Relaxed structures: P63/mmc AgAlO2(10-10) on F-43m InP(110)

2 cells of AgAlO2(10-10) on 3 of InP(110), with [1-210] along [001]; the film is strained by +2.6% and +2.1% in the plane and −1.0% along its normal. The learned potential PET-MAD placed the film on the substrate, for up to three pairs of terminations. DFT then relaxed up to 6 Å on each side of the interface, with the rest of the substrate held and the rest of the film rigid, and the same atoms of each slab alone.

The interface (32 Ag, 32 Al, 33 In, 64 O and 33 P atoms), relaxed in r2SCAN+rVV10:
194
Lattice="0 5.886 0 -12.4861 0 0 0 0 56" pbc="T T F"
P -10.407 4.235 7.04
P -6.245 4.235 7.04
P -2.083 4.235 7.04
In -8.327 5.468 7.701
In -4.165 5.468 7.701
In -0.003 5.468 7.701
In -10.403 2.93 9.26
In -6.24 2.93 9.26
In -2.079 2.93 9.26
P -12.484 1.466 9.36
P -8.322 1.466 9.36
P -4.16 1.466 9.36
P -10.404 4.383 11.394
P -6.242 4.383 11.394
P -2.08 4.383 11.394
In -12.484 5.865 11.454
In -8.322 5.865 11.454
In -4.16 5.865 11.454
P -8.324 1.472 13.5
P -4.162 1.472 13.5
P 0 1.472 13.5
In -10.405 2.943 13.5
In -6.243 2.943 13.5
In -2.081 2.943 13.5
In -8.324 0 15.581
In -4.162 0 15.581
In 0 0 15.581
P -10.405 4.415 15.581
P -6.243 4.415 15.581
P -2.081 4.415 15.581
P -8.324 1.472 17.662
P -4.162 1.472 17.662
P 0 1.472 17.662
In -10.405 2.943 17.662
In -6.243 2.943 17.662
In -2.081 2.943 17.662
In -8.324 0 19.743
In -4.162 0 19.743
In 0 0 19.743
P -10.405 4.415 19.743
P -6.243 4.415 19.743
P -2.081 4.415 19.743
P -8.324 1.472 21.824
P -4.162 1.472 21.824
P 0 1.472 21.824
In -10.405 2.943 21.824
In -6.243 2.943 21.824
In -2.081 2.943 21.824
P -10.402 4.399 23.928
P -6.247 4.399 23.929
P -2.082 4.417 23.881
In -12.473 5.885 23.905
In -8.324 5.863 23.861
In -4.176 5.885 23.905
P -8.325 1.508 25.909
In -2.082 2.883 25.928
P -12.447 1.484 25.99
P -4.203 1.485 25.99
In -10.401 2.966 26.06
In -6.249 2.966 26.061
In -8.325 5.599 27.627
In -12.359 5.619 27.812
In -4.291 5.62 27.813
P -2.082 4.42 27.879
P -10.295 4.252 28.273
P -6.355 4.252 28.273
Ag -2.081 2.903 29.913
O -12.333 0.036 30.002
O -4.316 0.039 30.002
Ag -2.081 0.041 30.079
O -12.392 2.888 30.109
O -4.257 2.891 30.11
Al -11.543 4.357 30.831
Al -5.105 4.359 30.832
Al -11.61 1.48 30.921
Al -5.039 1.482 30.922
Ag -8.325 5.867 31.541
O -10.463 2.909 31.617
Ag -8.325 2.921 31.552
O -6.186 2.912 31.617
O -10.478 5.872 31.58
O -6.171 5.875 31.58
Ag -2.081 1.486 32.468
O -12.405 4.406 32.488
O -4.243 4.408 32.489
Ag -2.081 4.382 32.453
O -12.417 1.439 32.55
O -4.232 1.443 32.551
Al -11.419 2.927 33.308
Al -5.23 2.931 33.308
Al -11.423 5.858 33.301
Al -5.226 5.861 33.302
O -10.462 1.448 34.11
Ag -8.325 1.449 34.081
O -6.187 1.452 34.111
O -10.466 4.394 34.104
Ag -8.325 4.392 34.077
O -6.184 4.398 34.105
O -12.405 2.926 34.93
O -4.244 2.93 34.931
Ag -2.082 2.926 34.927
O -12.406 5.86 34.934
O -4.243 5.865 34.934
Ag -2.082 5.865 34.914
Al -11.446 1.45 35.752
Al -5.203 1.455 35.752
Al -11.446 4.393 35.752
Al -5.203 4.398 35.752
O -10.479 2.925 36.577
Ag -8.323 2.911 36.584
O -6.17 2.925 36.576
O -10.479 5.868 36.577
Ag -8.323 5.854 36.584
O -6.17 5.868 36.576
O -12.413 1.449 37.39
Ag -2.081 1.442 37.384
O -4.236 1.459 37.39
O -12.413 4.392 37.39
O -4.236 4.402 37.39
Ag -2.081 4.385 37.384
Al -11.446 2.922 38.213
Al -5.203 2.926 38.213
Al -11.446 5.865 38.213
Al -5.203 5.869 38.213
Ag -8.323 1.44 39.045
O -10.479 1.454 39.038
O -6.17 1.454 39.037
O -10.479 4.397 39.038
Ag -8.323 4.383 39.045
O -6.17 4.397 39.037
Ag -2.081 2.913 39.845
Ag -2.081 5.856 39.845
O -12.413 2.921 39.851
O -4.236 2.93 39.851
O -12.413 5.864 39.851
O -4.236 5.873 39.851
Al -11.446 1.45 40.674
Al -5.203 1.455 40.674
Al -11.446 4.393 40.674
Al -5.203 4.398 40.674
O -10.479 2.925 41.499
Ag -8.323 2.911 41.506
O -6.17 2.925 41.498
O -10.479 5.868 41.499
Ag -8.323 5.854 41.506
O -6.17 5.868 41.498
O -12.413 1.449 42.312
Ag -2.081 1.442 42.306
O -4.236 1.459 42.312
O -12.413 4.392 42.312
O -4.236 4.402 42.312
Ag -2.081 4.385 42.306
Al -11.446 2.922 43.135
Al -5.203 2.926 43.135
Al -11.446 5.865 43.135
Al -5.203 5.869 43.135
O -10.492 1.45 43.948
O -6.155 1.454 43.949
O -10.492 4.393 43.948
O -6.155 4.396 43.949
Ag -8.323 1.445 43.972
Ag -8.323 4.388 43.972
O -12.432 2.922 44.782
O -4.218 2.925 44.782
Ag -2.08 2.917 44.799
O -12.432 5.865 44.782
O -4.218 5.868 44.782
Ag -2.08 5.86 44.799
Al -11.472 1.451 45.588
Al -5.176 1.454 45.59
Al -11.472 4.394 45.588
Al -5.176 4.397 45.59
O -10.469 2.922 46.333
O -6.179 2.926 46.336
O -10.469 5.865 46.333
O -6.179 5.869 46.336
Ag -8.323 2.917 46.436
Ag -8.323 5.86 46.436
Ag -2.079 1.446 47.302
O -12.382 1.45 47.327
O -4.264 1.452 47.328
O -12.382 4.394 47.327
O -4.264 4.395 47.328
Ag -2.079 4.389 47.302
Al -11.196 2.922 48.015
Al -5.448 2.927 48.016
Al -11.196 5.865 48.015
Al -5.448 5.87 48.016
O -10.447 1.45 48.819
O -6.199 1.455 48.819
O -10.447 4.393 48.819
O -6.199 4.398 48.819
Ag -8.322 1.45 48.977
Ag -8.322 4.394 48.977

The strained slab of P63/mmc AgAlO2(10-10) alone (32 Ag, 32 Al and 64 O atoms), relaxed in r2SCAN+rVV10:
128
Lattice="0 5.886 0 -12.4861 0 0 0 0 33.6" pbc="T T F"
Ag -2.081 2.931 7.284
Ag -2.081 5.874 7.284
O -12.447 2.931 7.428
O -4.201 2.933 7.429
O -12.447 5.874 7.428
O -4.201 5.876 7.429
Al -11.695 1.459 8.234
Al -4.953 1.461 8.234
Al -11.695 4.402 8.234
Al -4.953 4.404 8.234
O -10.504 2.93 8.913
Ag -8.324 2.929 8.941
O -6.144 2.933 8.913
O -10.504 5.873 8.913
Ag -8.324 5.872 8.941
O -6.144 5.876 8.913
Ag -2.082 1.458 9.816
Ag -2.082 4.401 9.816
O -12.427 1.459 9.905
O -4.223 1.461 9.905
O -12.426 4.402 9.905
O -4.223 4.404 9.905
Al -11.419 2.93 10.655
Al -5.231 2.933 10.655
Al -11.419 5.873 10.655
Al -5.231 5.876 10.655
Ag -8.325 1.456 11.447
Ag -8.325 4.399 11.447
O -10.459 1.459 11.455
O -6.192 1.462 11.455
O -10.459 4.402 11.455
O -6.192 4.405 11.455
O -12.4 2.93 12.29
O -4.252 2.934 12.291
Ag -2.083 2.928 12.276
O -12.4 5.873 12.29
O -4.252 5.877 12.291
Ag -2.083 5.871 12.276
Al -11.448 1.459 13.108
Al -5.205 1.463 13.108
Al -11.448 4.402 13.108
Al -5.205 4.406 13.108
O -10.48 2.934 13.932
Ag -8.325 2.92 13.94
O -6.172 2.934 13.932
O -10.48 5.877 13.932
Ag -8.325 5.863 13.94
O -6.172 5.877 13.932
O -12.415 1.458 14.745
O -4.238 1.467 14.746
Ag -2.082 1.45 14.74
O -12.415 4.401 14.745
O -4.238 4.41 14.746
Ag -2.082 4.393 14.74
Al -11.448 2.93 15.569
Al -5.205 2.935 15.569
Al -11.448 5.873 15.569
Al -5.205 5.878 15.569
Ag -8.325 1.448 16.401
O -10.48 1.462 16.393
O -6.172 1.462 16.393
O -10.48 4.405 16.393
Ag -8.325 4.391 16.401
O -6.172 4.405 16.393
O -12.415 2.929 17.207
O -4.238 2.939 17.207
Ag -2.082 2.922 17.201
O -12.415 5.872 17.207
O -4.238 5.882 17.207
Ag -2.082 5.865 17.201
Al -11.448 1.459 18.03
Al -5.205 1.463 18.03
Al -11.448 4.402 18.03
Al -5.205 4.406 18.03
O -10.48 2.934 18.854
Ag -8.325 2.92 18.862
O -6.172 2.934 18.854
O -10.48 5.877 18.854
Ag -8.325 5.863 18.862
O -6.172 5.877 18.854
O -12.415 1.458 19.668
O -4.238 1.467 19.668
Ag -2.082 1.45 19.662
O -12.415 4.401 19.668
O -4.238 4.41 19.668
Ag -2.082 4.393 19.662
Al -11.448 2.93 20.491
Al -5.205 2.935 20.491
Al -11.448 5.873 20.491
Al -5.205 5.878 20.491
O -10.494 1.459 21.304
Ag -8.324 1.454 21.327
O -6.156 1.462 21.305
O -10.494 4.402 21.304
Ag -8.324 4.396 21.327
O -6.156 4.405 21.305
O -12.434 2.931 22.138
O -4.219 2.934 22.138
O -12.434 5.874 22.138
O -4.219 5.877 22.138
Ag -2.082 2.926 22.155
Ag -2.082 5.869 22.155
Al -11.474 1.459 22.944
Al -5.178 1.463 22.945
Al -11.474 4.402 22.944
Al -5.178 4.406 22.945
O -10.471 2.931 23.689
O -6.18 2.934 23.692
O -10.471 5.874 23.689
O -6.18 5.878 23.692
Ag -8.325 2.925 23.791
Ag -8.325 5.868 23.791
O -12.383 1.459 24.683
O -4.266 1.46 24.684
Ag -2.08 1.455 24.658
O -12.383 4.402 24.683
O -4.266 4.404 24.684
Ag -2.08 4.398 24.658
Al -11.197 2.931 25.371
Al -5.45 2.936 25.372
Al -11.197 5.874 25.371
Al -5.45 5.879 25.372
O -10.448 1.458 26.175
O -6.201 1.464 26.174
O -10.448 4.402 26.175
O -6.201 4.407 26.174
Ag -8.324 1.459 26.333
Ag -8.324 4.402 26.333
